Relaxed structures: InTiF4

In InTiF4, every Ti atom was replaced by Cr, Mn or Ru. Each began in the structure of InTiF4, and the atoms and the lattice relaxed within its symmetry.

InCrF4 (P-43m), held on the lattice of InTiF4, spin-polarized, relaxed in PBEsol (Quantum ESPRESSO):
{"group": "P-43m", "cell": {"a": 5.088}, "sites": [["Cr", "1a", 0, 0, 0], ["F", "4e", 0.2079, 0.2079, 0.7921], ["In", "1b", 0.5, 0.5, 0.5]]}
